Relaxed structures: NbRhGe

A uniaxial stress strained NbRhGe along [110]. Positive strain is tensile. Indices refer to the conventional cell of the ordered crystal (F-43m). The atoms and the rest of the lattice relaxed, so that the only stress is the imposed one.

NbRhGe (F-43m), relaxed in LDA (GPAW):
{"group": "F-43m", "cell": {"a": 5.867}, "sites": [["Ge", "4b", 0, 0, 0.5], ["Nb", "4a", 0, 0, 0], ["Rh", "4c", 0.25, 0.25, 0.25]]}

NbRhGe (F-43m), relaxed in MS0 (VASP):
{"group": "F-43m", "cell": {"a": 5.92}, "sites": [["Ge", "4b", 0, 0, 0.5], ["Nb", "4a", 0, 0, 0], ["Rh", "4c", 0.25, 0.25, 0.25]]}

NbRhGe (F-43m), +0.5% uniaxial strain along [110], relaxed in r2SCAN (VASP):
{"group": "Imm2", "cell": {"a": 4.198, "b": 4.222, "c": 5.926}, "sites": [["Ge", "2a", 0, 0, 0.5006], ["Nb", "2a", 0, 0, 0.9995], ["Rh", "2b", 0, 0.5, 0.7499]]}

NbRhGe (F-43m), +0.5% uniaxial strain along [110], relaxed in PBEsol (Quantum ESPRESSO):
{"group": "Imm2", "cell": {"a": 4.172, "b": 4.196, "c": 5.889}, "sites": [["Ge", "2a", 0, 0, 0.4994], ["Nb", "2a", 0, 0, 0.0005], ["Rh", "2b", 0, 0.5, 0.2501]]}

NbRhGe (F-43m), +0.5% uniaxial strain along [110], relaxed in LDA (GPAW):
{"group": "Imm2", "cell": {"a": 4.146, "b": 4.169, "c": 5.852}, "sites": [["Ge", "2a", 0, 0, 0.5006], ["Nb", "2a", 0, 0, 0.9995], ["Rh", "2b", 0, 0.5, 0.7499]]}

NbRhGe (F-43m), +0.5% uniaxial strain along [110], relaxed in MS0 (VASP):
{"group": "Imm2", "cell": {"a": 4.181, "b": 4.207, "c": 5.907}, "sites": [["Ge", "2a", 0, 0, 0.5007], ["Nb", "2a", 0, 0, 0.9994], ["Rh", "2b", 0, 0.5, 0.7499]]}

NbRhGe (F-43m), +1% uniaxial strain along [110], relaxed in r2SCAN (VASP):
{"group": "Imm2", "cell": {"a": 4.196, "b": 4.243, "c": 5.911}, "sites": [["Ge", "2a", 0, 0, 0.5011], ["Nb", "2a", 0, 0, 0.9991], ["Rh", "2b", 0, 0.5, 0.7498]]}

NbRhGe (F-43m), +1% uniaxial strain along [110], relaxed in PBEsol (Quantum ESPRESSO):
{"group": "Imm2", "cell": {"a": 4.17, "b": 4.217, "c": 5.875}, "sites": [["Ge", "2a", 0, 0, 0.5012], ["Nb", "2a", 0, 0, 0.999], ["Rh", "2b", 0, 0.5, 0.7498]]}

NbRhGe (F-43m), +1% uniaxial strain along [110], relaxed in LDA (GPAW):
{"group": "Imm2", "cell": {"a": 4.143, "b": 4.19, "c": 5.837}, "sites": [["Ge", "2a", 0, 0, 0.5012], ["Nb", "2a", 0, 0, 0.999], ["Rh", "2b", 0, 0.5, 0.7498]]}

NbRhGe (F-43m), +1% uniaxial strain along [110], relaxed in MS0 (VASP):
{"group": "Imm2", "cell": {"a": 4.177, "b": 4.228, "c": 5.893}, "sites": [["Ge", "2a", 0, 0, 0.4986], ["Nb", "2a", 0, 0, 0.0012], ["Rh", "2b", 0, 0.5, 0.2502]]}

NbRhGe (F-43m), +1.5% uniaxial strain along [110], relaxed in r2SCAN (VASP):
{"group": "Imm2", "cell": {"a": 4.194, "b": 4.264, "c": 5.897}, "sites": [["Ge", "2a", 0, 0, 0.5016], ["Nb", "2a", 0, 0, 0.9986], ["Rh", "2b", 0, 0.5, 0.7498]]}

NbRhGe (F-43m), +1.5% uniaxial strain along [110], relaxed in PBEsol (Quantum ESPRESSO):
{"group": "Imm2", "cell": {"a": 4.167, "b": 4.238, "c": 5.861}, "sites": [["Ge", "2a", 0, 0, 0.4983], ["Nb", "2a", 0, 0, 0.0015], ["Rh", "2b", 0, 0.5, 0.2503]]}

NbRhGe (F-43m), +1.5% uniaxial strain along [110], relaxed in LDA (GPAW):
{"group": "Imm2", "cell": {"a": 4.141, "b": 4.211, "c": 5.823}, "sites": [["Ge", "2a", 0, 0, 0.4982], ["Nb", "2a", 0, 0, 0.0015], ["Rh", "2b", 0, 0.5, 0.2503]]}

NbRhGe (F-43m), +1.5% uniaxial strain along [110], relaxed in MS0 (VASP):
{"group": "Imm2", "cell": {"a": 4.173, "b": 4.249, "c": 5.878}, "sites": [["Ge", "2a", 0, 0, 0.498], ["Nb", "2a", 0, 0, 0.0018], ["Rh", "2b", 0, 0.5, 0.2502]]}

NbRhGe (F-43m), +1.5% uniaxial strain along [110], other dimensions held, relaxed in r2SCAN (VASP):
{"group": "Imm2", "cell": {"a": 4.201, "b": 4.264, "c": 5.941}, "sites": [["Ge", "2a", 0, 0, 0.5015], ["Nb", "2a", 0, 0, 0.9988], ["Rh", "2b", 0, 0.5, 0.7498]]}

NbRhGe (F-43m), +1.5% uniaxial strain along [110], other dimensions held, relaxed in PBEsol (Quantum ESPRESSO):
{"group": "Imm2", "cell": {"a": 4.175, "b": 4.238, "c": 5.904}, "sites": [["Ge", "2a", 0, 0, 0.5016], ["Nb", "2a", 0, 0, 0.9987], ["Rh", "2b", 0, 0.5, 0.7498]]}

NbRhGe (F-43m), +1.5% uniaxial strain along [110], other dimensions held, relaxed in LDA (GPAW):
{"group": "Imm2", "cell": {"a": 4.149, "b": 4.211, "c": 5.867}, "sites": [["Ge", "2a", 0, 0, 0.5016], ["Nb", "2a", 0, 0, 0.9987], ["Rh", "2b", 0, 0.5, 0.7498]]}

NbRhGe (F-43m), +1.5% uniaxial strain along [110], other dimensions held, relaxed in MS0 (VASP):
{"group": "Imm2", "cell": {"a": 4.186, "b": 4.249, "c": 5.92}, "sites": [["Ge", "2a", 0, 0, 0.4987], ["Nb", "2a", 0, 0, 0.0013], ["Rh", "2b", 0, 0.5, 0.25]]}
